Relaxed structures from a DFT study of these cases:
- Al on Ga's site with added F near the interface of amorphous Al2O3 on amorphous InGaZnO4
- Al on Ga's site near the interface of amorphous Al2O3 on amorphous InGaZnO4

They can include metastable forms and reference structures, such as a clean host or a free molecule. Learned potentials proposed many of the starting structures, and made any amorphous part.

A periodic cell (Al53FGa19In20O158Zn20, charge +1), relaxed in r2SCAN:
271
Lattice="11 0 0 0 11 0 0 0 25.6374" pbc="T T T"
Ga 8.283 3.741 0.293
O 7.598 9.472 0.265
O 0.279 9.909 0.275
In 2.593 3.952 0.498
Zn 6.888 0.236 0.589
O 5.716 7.179 0.648
Zn 3.597 0.511 0.672
O 8.994 5.325 1.031
Ga 5.716 5.3 1.083
In 10.974 6.127 1.143
In 3.597 7.512 1.098
O 1.405 7.703 1.144
In 9.429 9.072 1.123
O 5.915 3.238 1.177
O 3.862 5.384 1.352
O 3.131 2.202 1.598
O 9.068 2.647 1.575
Zn 10.975 2.878 1.632
O 3.395 9.753 1.559
O 0.451 0.968 1.746
Zn 1.525 9.637 1.827
O 5.705 0.311 2.164
O 0.937 4.449 2.186
Ga 5.852 2.08 2.548
O 9.745 7.496 2.578
O 8.905 10.486 2.652
O 6.457 5.58 2.87
Zn 8.501 5.78 2.879
Ga 10.483 0.289 3.132
O 4.423 7.728 3.115
Ga 2.946 1.994 3.387
In 4.481 9.907 3.387
Zn 8.869 2.819 3.484
O 0.527 9.71 3.521
O 7.178 1.974 3.841
O 1.202 6.691 3.757
O 4.675 2.685 3.879
Zn 5.067 4.703 3.98
Ga 1.392 4.825 3.957
Ga 10.889 7.953 3.983
O 3.07 0.323 4.078
O 9.353 4.532 4.167
Zn 3.021 7.113 4.333
In 6.194 7.387 4.277
O 10.089 1.492 4.434
O 1.742 2.935 4.355
O 6.244 9.471 4.411
In 7.717 10.944 4.432
O 3.272 5.155 4.585
Zn 1.79 10.187 4.973
O 8.061 6.964 5.056
O 3.123 8.824 5.208
Ga 5.829 2.361 5.463
O 6.254 4.185 5.527
Zn 0.143 2.701 5.611
O 0.835 4.736 5.833
O 10.896 8.11 5.81
In 8.387 5.013 5.894
O 8.995 10.141 5.892
O 6.803 0.961 6.117
O 5.208 6.789 6.079
In 2.814 3.89 6.26
O 4.214 2.248 6.547
Zn 0.445 6.395 6.655
In 8.862 8.203 6.701
O 1.098 10.649 6.743
In 4.1 8.274 6.956
O 1.556 2.423 7.145
O 9.815 2.435 7.145
Zn 2.774 0.801 7.175
Zn 5.793 5.3 7.238
In 10.045 0.302 7.253
O 9.574 6.234 7.296
O 4.363 10.371 7.413
O 1.97 7.411 7.564
Ga 1.001 8.998 7.618
O 7.597 4.442 7.746
O 7.074 8.743 7.784
In 6.482 10.784 7.781
O 4.029 4.443 7.979
O 10.318 8.906 8.414
Ga 4.435 2.556 8.454
In 8.117 2.553 8.48
O 8.39 0.32 8.596
O 6.124 1.85 8.651
In 0.323 2.967 8.755
Zn 8.738 5.596 8.944
O 3.337 1.142 9.144
O 4.306 8.238 9.073
O 5.983 5.915 9.214
O 2.101 9.592 9.188
O 10.87 0.993 9.328
Ga 3.943 10.189 9.288
O 9.572 3.909 9.596
Zn 2.372 7.534 9.559
In 6.404 7.959 9.563
Ga 4.436 5.126 9.737
O 1.732 3.856 9.977
O 8.607 7.155 10.134
O 5.642 10.406 10.114
Zn 1.315 0.01 10.19
Ga 10.278 8.108 10.158
O 4.542 3.336 10.298
O 0.661 6.909 10.414
In 9.266 0.216 10.562
Zn 6.024 1.442 10.579
O 7.965 1.891 10.701
O 3.369 6.234 10.785
Ga 2.911 2.769 11.031
O 10.852 9.77 11.022
O 1.997 1.25 11.514
In 9.035 3.389 11.578
In 1.274 5.218 11.563
O 6.062 7.654 11.613
O 3.595 9.28 11.842
O 8.084 9.765 11.772
Ga 4.285 7.458 11.914
Zn 7.771 6.713 11.966
O 5.096 1.253 12.244
O 9.037 8.686 12.234
Zn 5.231 10.31 12.217
O 10.913 3.373 12.317
O 2.746 3.944 12.48
O 8.099 4.933 12.523
O 10.088 0.697 12.746
Ga 0.831 1.459 12.874
Ga 10.681 9.806 12.989
Ga 2.462 9.008 13.31
O 0.711 8.263 13.363
O 0.462 5.551 13.5
O 3.408 7.25 13.479
Ga 5.871 2.07 13.644
Al 7.833 9.308 13.581
O 7.729 2.296 13.673
O 5.76 3.898 13.823
Zn 3.908 4.449 13.824
F 7.56 7.64 13.844
O 1.33 10.676 13.765
O 6.397 10.247 13.973
Al 10.998 3.962 14.114
Al 7.631 4.154 14.065
O 0.853 2.416 14.369
Al 0.556 6.942 14.534
O 9.319 9.878 14.496
In 9.203 1.251 14.819
O 9.356 3.775 14.839
O 3.074 9.23 15.065
O 7.347 5.478 15.2
O 5.271 1.48 15.334
O 3.994 5.601 15.41
Al 3.66 7.469 15.371
O 10.077 7.204 15.452
O 5.514 7.501 15.543
O 1.889 6.754 15.623
Al 1.85 10.403 15.586
Al 6.111 10.93 15.622
O 3.005 3.378 15.764
Al 5.7 5.742 15.94
O 0.608 4.262 15.983
Al 9.752 8.919 15.989
Al 1.329 2.486 16.097
Al 2.336 5.06 16.117
Al 8.532 6.49 16.091
O 7.758 0.364 16.174
O 2.162 0.958 16.252
O 0.357 9.65 16.307
Al 4.53 2.743 16.44
O 8.142 8.261 16.411
O 10.454 1.892 16.477
Al 9.738 3.597 16.704
O 5.645 4.09 16.82
O 5.441 9.788 16.772
Al 6.429 8.223 16.916
O 8.014 2.846 17.216
O 8.945 5.172 17.227
O 3.769 7.665 17.348
O 6.691 6.322 17.461
Al 7.223 4.387 17.626
O 2.631 10.141 17.663
Al 7.827 1.182 17.769
Al 4.105 9.302 17.846
O 4.204 1.883 17.914
O 2.401 5.209 17.867
O 1.483 2.576 18.022
Al 2.551 1.007 18.135
Al 0.883 9.574 18.058
Al 2.617 6.867 18.407
O 10.284 3.516 18.511
O 6.425 0.545 18.626
O 1.262 7.945 18.561
O 10.122 9.107 18.581
O 9.255 0.836 18.748
Al 10.825 1.792 18.669
Al 1.092 4.288 18.723
O 6.655 8.504 18.695
O 0.802 0.208 18.805
O 0.073 5.744 18.974
Al 7.163 6.82 19.183
Al 9.397 5.049 19.263
Al 10.628 7.45 19.331
O 7.466 4.696 19.365
O 8.892 6.846 19.394
Al 5.048 1.502 19.472
O 4.484 9.34 19.627
Al 9.424 10.325 19.661
Al 6.317 9.968 19.785
O 3.254 0.865 19.885
O 3.391 6.726 19.98
O 5.898 6.372 20.343
O 0.425 1.923 20.437
O 5.935 2.789 20.438
O 1.873 4.209 20.37
O 7.934 10.171 20.493
Al 0.944 0.198 20.715
Al 4.795 7.75 20.748
Al 6.132 4.609 20.787
O 2.005 9.738 20.842
O 5.508 0.343 20.862
Al 3.696 10.446 20.947
O 9.75 4.693 20.977
O 0.064 7.485 21.05
Al 2.919 5.457 21.102
O 10.392 10.409 21.089
O 6.164 8.764 21.439
Al 1.286 2.967 21.51
O 4.358 4.568 21.644
Al 6.572 1.649 21.802
Al 0.028 5.775 21.845
Al 1.629 8.169 21.8
O 3.582 8.257 22.017
Al 7.563 9.593 22.123
O 8.244 2.326 22.237
O 1.793 6.277 22.181
O 7.166 4.854 22.297
Al 8.836 4.175 22.405
O 0.985 0.489 22.523
O 2.691 2.445 22.521
O 0.441 3.971 22.65
O 3.831 10.908 22.746
Al 4.136 3.37 22.925
Al 10.581 10.249 22.877
O 6.956 0.087 22.973
O 9.038 9.072 22.983
O 5.607 2.411 23.107
O 9.774 5.932 23.128
Al 2.455 0.842 23.32
O 0.75 8.88 23.295
O 5.011 6.444 23.582
Al 4.136 7.914 23.642
Al 6.566 5.77 23.701
Al 5.324 10.818 23.704
Al 9.274 7.467 23.781
Al 8.705 1.713 23.858
O 9.992 0.517 24.19
O 9.306 3.522 24.191
O 7.569 7.174 24.19
Al 0.093 3.924 24.339
O 5.366 9.124 24.255
O 4.077 3.502 24.689
O 2.824 8.042 24.774
O 2.15 0.511 24.979
Al 5.72 2.656 25.001
Al 1.045 8.402 25.028
O 6.695 4.609 25.077
O 5.175 0.829 25.157
O 7.491 1.936 25.151
O 1.015 5.13 25.213
O 10.265 7.673 25.248
Al 6.571 8.231 25.212
O 0.572 2.561 25.344
Al 0.45 0.734 25.518

A periodic cell (Al53FGa19In20O158Zn20, charge -1), relaxed in r2SCAN:
271
Lattice="11 0 0 0 11 0 0 0 25.6374" pbc="T T T"
O 7.587 9.471 0.241
Ga 8.278 3.735 0.282
O 0.285 9.904 0.256
In 2.572 3.925 0.495
Zn 6.873 0.226 0.618
O 5.713 7.16 0.641
Zn 3.623 0.493 0.702
O 8.976 5.319 1.013
Ga 5.693 5.276 1.075
In 10.96 6.119 1.149
In 3.584 7.496 1.095
O 1.393 7.694 1.129
In 9.422 9.077 1.097
O 5.885 3.217 1.169
O 3.84 5.368 1.32
O 3.097 2.185 1.605
O 9.051 2.634 1.553
Zn 10.952 2.859 1.642
O 3.372 9.725 1.556
O 0.425 0.953 1.733
Zn 1.507 9.626 1.836
O 5.604 0.305 2.127
O 0.911 4.429 2.169
Ga 5.793 2.062 2.546
O 9.707 7.488 2.529
O 8.855 10.484 2.612
O 6.416 5.542 2.853
Zn 8.451 5.791 2.861
Ga 10.439 0.268 3.111
O 4.38 7.686 3.096
Ga 2.874 1.967 3.395
In 4.4 9.877 3.422
Zn 8.81 2.807 3.461
O 0.475 9.692 3.496
O 1.155 6.671 3.701
O 7.133 1.943 3.819
O 4.612 2.651 3.869
Ga 10.831 7.926 3.95
Zn 5.01 4.679 3.97
Ga 1.319 4.804 3.955
O 2.952 0.284 4.061
O 9.319 4.524 4.114
O 1.653 2.911 4.34
Zn 2.978 7.074 4.323
In 6.142 7.369 4.266
O 6.217 9.45 4.328
O 10.027 1.487 4.378
O 3.208 5.118 4.549
In 7.683 10.928 4.45
O 8.017 6.947 4.997
Zn 1.699 10.117 5.021
O 3.104 8.809 5.149
Ga 5.745 2.333 5.469
O 6.19 4.153 5.498
Zn 0.078 2.618 5.622
O 10.824 8.096 5.745
O 0.786 4.752 5.824
In 8.363 5.008 5.847
O 8.97 10.143 5.885
O 5.109 6.761 6.03
O 6.655 0.881 6.08
In 2.729 3.886 6.257
O 4.126 2.248 6.514
Zn 0.427 6.439 6.636
In 8.825 8.203 6.705
O 1.044 10.611 6.785
In 4.048 8.273 6.948
O 1.481 2.401 7.121
O 9.76 2.351 7.121
Zn 2.701 0.787 7.174
Zn 5.723 5.258 7.192
O 9.55 6.224 7.21
In 9.97 0.21 7.373
O 4.206 10.37 7.389
O 1.935 7.465 7.552
O 7.573 4.428 7.675
O 6.956 8.726 7.678
Ga 0.954 9.025 7.784
In 6.361 10.789 7.824
O 3.922 4.432 7.961
Ga 4.356 2.566 8.424
O 10.231 8.911 8.42
In 8.095 2.551 8.461
O 8.267 0.306 8.619
O 6.075 1.941 8.583
In 0.295 2.923 8.771
Zn 8.723 5.578 8.851
O 3.254 1.187 9.129
O 5.872 5.866 9.102
O 4.256 8.251 9.062
O 2.027 9.612 9.306
Ga 3.851 10.209 9.305
O 10.72 0.999 9.372
O 9.569 3.931 9.512
In 6.394 7.862 9.482
Zn 2.356 7.521 9.583
Ga 4.355 5.117 9.732
O 1.727 3.847 9.944
O 8.462 7.126 9.935
O 5.587 10.529 9.91
Zn 1.129 0.012 10.266
O 4.509 3.326 10.283
O 0.639 6.871 10.324
Ga 10.136 7.996 10.352
In 9.012 0.164 10.642
Zn 5.956 1.653 10.558
O 7.926 2.007 10.663
O 3.364 6.255 10.815
Ga 2.861 2.746 11.017
O 10.669 9.806 10.979
O 1.924 1.253 11.501
In 9.017 3.505 11.51
In 1.265 5.228 11.545
O 6.098 7.593 11.525
O 3.786 9.359 11.833
Ga 4.339 7.506 11.914
O 7.687 10.111 11.866
Zn 7.931 6.8 12.004
Zn 5.587 10.322 11.973
O 5.175 1.247 12.246
O 9.559 7.903 12.188
O 10.851 3.646 12.272
O 2.783 3.936 12.445
O 7.975 4.935 12.5
Ga 10.469 9.431 12.838
O 10.285 0.55 12.923
Ga 1.042 1.215 13.078
Ga 2.719 9.209 13.384
O 3.502 7.363 13.505
O 0.935 8.473 13.478
Al 7.712 9.446 13.487
O 0.73 5.598 13.569
Ga 5.964 1.952 13.701
O 7.821 2.274 13.74
Zn 3.957 4.362 13.809
F 7.495 7.787 13.782
O 5.793 3.794 13.906
O 1.87 10.828 13.938
Al 0.03 4.041 14.056
Al 7.647 4.147 14.067
O 6.358 10.33 14.124
O 0.883 2.494 14.321
O 9.264 9.757 14.389
Al 0.722 7.042 14.506
In 9.3 1.161 14.787
O 9.405 3.932 14.83
O 7.366 5.499 15.203
O 3.234 9.217 15.221
O 5.339 1.489 15.44
O 4.042 5.598 15.372
O 10.177 7.202 15.367
Al 3.739 7.472 15.383
O 5.574 7.503 15.594
O 1.966 6.804 15.695
Al 2.014 10.404 15.71
Al 6.172 10.945 15.742
O 3.037 3.39 15.771
Al 9.788 8.895 15.878
O 0.646 4.28 16.032
Al 5.73 5.75 15.963
Al 8.654 6.459 15.996
Al 1.343 2.522 16.078
Al 2.375 5.083 16.108
O 7.867 0.339 16.228
O 2.17 1.006 16.338
O 0.366 9.682 16.3
O 10.479 1.925 16.446
O 8.239 8.187 16.443
Al 4.566 2.769 16.458
Al 9.78 3.638 16.669
O 5.669 4.113 16.858
O 5.527 9.778 16.876
Al 6.515 8.197 16.952
O 8.051 2.89 17.21
O 8.985 5.214 17.235
O 3.841 7.637 17.406
O 6.681 6.312 17.525
Al 7.258 4.431 17.631
O 2.648 10.143 17.664
Al 7.894 1.23 17.771
Al 4.128 9.287 17.835
O 4.218 1.929 17.949
O 2.445 5.213 17.873
O 1.497 2.604 18.064
Al 0.868 9.588 18.06
Al 2.566 1.052 18.163
Al 2.635 6.874 18.404
O 10.304 3.538 18.511
O 6.476 0.597 18.629
O 1.285 7.963 18.564
Al 10.861 1.825 18.691
Al 1.119 4.311 18.706
O 6.743 8.51 18.737
O 10.155 9.128 18.657
O 0.829 0.224 18.826
O 9.296 0.878 18.784
O 0.109 5.763 18.991
Al 7.204 6.818 19.209
Al 9.434 5.056 19.267
O 7.505 4.696 19.386
Al 10.652 7.468 19.351
Al 5.082 1.523 19.47
O 8.928 6.842 19.452
O 4.517 9.349 19.627
Al 9.444 10.361 19.686
Al 6.351 9.986 19.768
O 3.274 0.876 19.901
O 3.403 6.741 19.994
O 1.888 4.227 20.377
O 5.924 6.38 20.367
O 0.443 1.929 20.466
O 5.955 2.8 20.452
O 7.951 10.216 20.514
Al 0.965 0.204 20.731
Al 4.819 7.762 20.742
Al 6.159 4.615 20.784
O 5.532 0.353 20.857
O 2.029 9.744 20.855
Al 3.721 10.454 20.942
O 9.787 4.678 20.983
Al 2.941 5.467 21.105
O 0.097 7.486 21.069
O 10.408 10.429 21.116
Al 1.312 2.985 21.512
O 6.183 8.774 21.455
O 4.375 4.572 21.646
Al 6.585 1.651 21.802
Al 1.657 8.171 21.806
Al 0.056 5.772 21.85
O 3.604 8.258 22.021
Al 7.579 9.604 22.126
O 8.257 2.32 22.235
O 1.821 6.277 22.201
O 7.186 4.85 22.301
Al 8.854 4.17 22.399
O 1.009 0.482 22.546
O 2.71 2.442 22.517
O 0.472 3.977 22.664
O 3.853 10.91 22.742
Al 4.149 3.372 22.921
Al 10.601 10.25 22.89
O 6.97 0.09 22.985
O 9.049 9.07 22.985
O 5.62 2.417 23.106
O 9.785 5.928 23.123
Al 2.481 0.844 23.33
O 0.767 8.877 23.298
O 5.02 6.431 23.587
Al 4.143 7.899 23.643
Al 6.574 5.758 23.703
Al 5.338 10.803 23.706
Al 9.277 7.461 23.773
Al 8.702 1.702 23.858
O 9.997 0.517 24.192
O 9.313 3.514 24.183
O 7.575 7.163 24.188
Al 0.095 3.922 24.343
O 5.366 9.113 24.257
O 4.07 3.488 24.685
O 2.826 8.025 24.767
O 2.173 0.514 24.99
Al 5.716 2.643 24.999
Al 1.047 8.39 25.027
O 5.175 0.821 25.144
O 7.488 1.93 25.147
O 6.687 4.593 25.073
O 1.005 5.133 25.213
O 10.262 7.671 25.237
Al 6.568 8.216 25.211
O 0.584 2.559 25.342
Al 0.467 0.73 25.516

A periodic cell (Al53FGa19In20O158Zn20, charge -1), relaxed in r2SCAN:
271
Lattice="11 0 0 0 11 0 0 0 25.6374" pbc="T T T"
O 7.587 9.482 0.248
Ga 8.286 3.743 0.322
O 0.29 9.922 0.251
In 2.576 3.948 0.487
Zn 6.896 0.246 0.625
Zn 3.602 0.526 0.694
O 5.72 7.179 0.655
Ga 5.702 5.296 1.087
O 8.973 5.319 1.086
In 3.591 7.511 1.079
O 1.397 7.71 1.121
In 9.425 9.093 1.095
O 5.889 3.232 1.178
In 10.953 6.139 1.157
O 3.845 5.386 1.309
O 3.106 2.208 1.618
O 9.073 2.652 1.612
Zn 10.974 2.887 1.648
O 3.372 9.768 1.564
O 0.422 0.972 1.759
Zn 1.501 9.632 1.835
O 5.718 0.294 2.217
O 0.931 4.462 2.166
O 9.684 7.509 2.545
Ga 5.834 2.084 2.562
O 8.867 10.539 2.575
O 6.425 5.545 2.872
Zn 8.474 5.773 2.958
Ga 10.443 0.288 3.15
O 4.374 7.695 3.082
Ga 2.89 2.005 3.413
In 4.38 9.878 3.432
Zn 8.869 2.815 3.531
O 0.465 9.696 3.499
O 1.141 6.706 3.679
O 7.188 1.978 3.811
O 4.639 2.66 3.881
Ga 1.383 4.857 3.945
Zn 5.051 4.67 4.008
Ga 10.802 7.939 3.965
O 2.967 0.323 4.089
O 1.672 2.978 4.333
O 9.34 4.51 4.252
Zn 2.959 7.101 4.279
In 6.105 7.326 4.304
In 7.558 10.905 4.302
O 6.158 9.397 4.378
O 10.115 1.442 4.532
O 3.248 5.161 4.543
Zn 1.701 10.14 5.001
O 7.979 6.889 5.051
O 3.071 8.812 5.131
Ga 5.72 2.36 5.517
O 6.221 4.156 5.538
Zn 0.101 2.898 5.611
O 8.887 10.106 5.715
O 0.849 4.862 5.839
O 10.718 8.066 5.756
O 6.622 0.865 6.005
In 8.302 4.961 5.982
O 5.103 6.779 6.108
In 2.791 3.987 6.322
O 4.12 2.267 6.545
Zn 0.335 6.478 6.726
In 8.758 8.214 6.689
O 0.97 10.683 6.707
In 9.921 0.509 6.838
O 9.689 2.639 7.039
In 3.947 8.248 6.959
Zn 2.74 0.867 7.072
O 1.474 2.501 7.129
O 4.199 10.345 7.329
Zn 5.649 5.364 7.396
O 9.464 6.223 7.388
O 1.826 7.59 7.588
In 6.398 10.786 7.742
O 7.424 4.449 7.824
O 7.027 8.752 7.819
Ga 0.88 9.195 7.841
O 3.976 4.467 7.974
O 8.413 0.387 8.349
In 8.05 2.564 8.527
Ga 4.364 2.688 8.525
O 10.165 8.886 8.454
O 6.03 1.877 8.612
In 0.251 3.071 8.748
Zn 8.563 5.517 9.035
O 10.933 0.996 9.131
O 3.296 1.143 9.062
O 4.192 8.28 9.08
Ga 3.861 10.177 9.223
O 5.89 6.086 9.288
O 1.947 9.723 9.325
O 9.487 3.837 9.639
Zn 2.252 7.549 9.588
In 6.3 8.124 9.696
O 5.657 10.382 9.858
Zn 1.587 0.539 9.976
O 1.645 3.897 10.03
Ga 9.984 7.906 10.056
O 8.31 7.055 10.216
In 9.392 0.164 10.305
O 4.487 3.394 10.365
Ga 4.687 5.253 10.369
O 0.474 6.904 10.367
Zn 6.057 1.32 10.526
O 7.961 1.734 10.585
O 3.173 6.346 10.789
Ga 2.838 3.006 11.193
O 9.711 9.326 11.225
O 2.171 1.356 11.601
In 9.2 2.993 11.689
In 1.188 5.343 11.66
O 3.327 9.298 11.793
O 5.41 5.866 12.047
Zn 7.507 6.338 12.004
Ga 4.189 7.466 11.993
O 5.851 8.417 12.001
O 10.17 1.028 12.104
O 5.337 1.224 12.248
O 0.027 3.616 12.321
Zn 4.88 10.361 12.345
O 8.175 4.625 12.447
O 2.804 4.168 12.601
Ga 0.846 1.219 12.857
Ga 9.745 8.893 13.04
O 8.179 7.83 13.211
Ga 2.185 9.059 13.265
Zn 4.394 4.771 13.437
O 0.466 8.197 13.365
O 3.184 7.332 13.494
Ga 6.105 1.941 13.717
O 0.476 5.61 13.661
Al 6.603 8.456 13.726
O 7.96 2.157 13.753
O 1.31 10.676 13.766
O 5.952 3.756 13.996
O 6.196 10.118 14.047
Al 0.041 3.965 14.11
Al 7.774 4.101 14.083
F 3.857 0.162 14.177
O 0.598 2.225 14.376
O 9.473 10.092 14.358
Al 0.515 6.988 14.698
In 9.402 1.139 14.921
O 9.414 3.827 14.902
O 7.427 5.622 15.025
O 5.647 7.654 15.123
O 2.847 9.14 15.149
O 4.107 5.663 15.326
Al 3.53 7.464 15.305
Al 5.142 10.784 15.272
O 5.538 1.496 15.474
Al 1.723 10.457 15.502
O 10.103 7.343 15.638
O 1.902 6.691 15.723
O 3.061 3.325 15.773
Al 5.806 5.753 15.836
O 0.696 4.203 15.958
Al 2.442 4.991 16.047
Al 9.493 9.405 16.043
Al 1.362 2.459 16.098
Al 8.573 6.584 16.06
O 8.033 8.335 16.2
O 2.188 0.929 16.295
Al 4.627 2.764 16.398
O 0.282 9.813 16.363
O 8.549 10.947 16.515
O 10.56 1.926 16.634
Al 9.799 3.598 16.698
O 5.293 9.805 16.72
O 5.735 4.138 16.784
Al 6.401 8.343 16.822
O 8.059 2.703 17.166
O 8.86 5.142 17.18
O 6.607 6.51 17.304
O 3.878 7.645 17.274
Al 7.284 4.214 17.613
Al 7.972 1.03 17.769
O 2.471 5.185 17.827
O 2.654 10.175 17.814
O 4.268 1.923 17.897
Al 4.076 9.277 17.891
Al 0.881 9.635 18.048
O 1.544 2.599 18.072
Al 2.596 1.038 18.158
Al 2.632 6.867 18.297
O 10.31 3.577 18.513
O 1.296 7.977 18.489
O 6.487 0.518 18.601
O 6.671 8.588 18.621
Al 10.854 1.83 18.666
Al 1.134 4.315 18.683
O 10.15 9.164 18.66
O 0.805 0.243 18.867
O 0.1 5.786 18.917
O 9.276 0.958 18.967
Al 7.144 6.869 19.045
Al 9.417 5.098 19.206
O 7.445 4.725 19.295
O 8.886 6.873 19.27
Al 10.651 7.494 19.262
Al 5.119 1.52 19.43
O 4.521 9.352 19.653
Al 9.468 10.383 19.725
Al 6.364 10.002 19.752
O 3.328 0.925 19.895
O 3.391 6.771 19.915
O 5.918 6.416 20.266
O 5.972 2.82 20.426
O 1.87 4.269 20.363
O 0.454 1.963 20.475
O 7.963 10.139 20.509
Al 0.947 0.238 20.748
Al 6.15 4.654 20.74
Al 4.811 7.78 20.726
O 5.567 0.37 20.85
O 9.735 4.759 20.938
O 2.041 9.79 20.877
Al 3.731 10.504 20.934
O 0.076 7.512 20.999
Al 2.93 5.516 21.057
O 10.411 10.437 21.161
Al 1.308 3.027 21.505
O 6.171 8.761 21.476
O 4.37 4.616 21.615
Al 6.591 1.681 21.794
Al 0.028 5.817 21.802
Al 1.637 8.198 21.776
O 3.587 8.226 22.01
Al 7.568 9.603 22.134
O 8.26 2.36 22.248
O 1.792 6.302 22.157
O 7.176 4.886 22.273
Al 8.859 4.212 22.385
O 2.701 2.491 22.525
O 1.006 0.505 22.573
O 0.407 3.995 22.638
O 3.863 10.945 22.744
Al 4.155 3.415 22.907
Al 10.599 10.27 22.919
O 6.972 0.109 22.985
O 9.037 9.092 23.016
O 5.621 2.445 23.102
O 9.776 5.961 23.1
Al 2.484 0.881 23.329
O 0.751 8.873 23.292
O 5.019 6.437 23.61
Al 4.146 7.91 23.631
Al 6.577 5.766 23.702
Al 5.345 10.826 23.715
Al 9.273 7.481 23.779
Al 8.709 1.741 23.868
O 9.994 0.547 24.216
O 9.306 3.552 24.208
O 7.575 7.168 24.201
Al 0.09 3.945 24.335
O 5.365 9.128 24.257
O 4.074 3.51 24.679
O 2.832 8.051 24.763
O 2.171 0.55 24.991
Al 5.723 2.672 25.001
Al 1.05 8.399 25.02
O 6.694 4.602 25.079
O 5.188 0.838 25.171
O 7.5 1.953 25.168
O 1 5.158 25.206
O 10.26 7.679 25.247
Al 6.567 8.228 25.213
O 0.584 2.587 25.35
Al 0.463 0.754 25.525
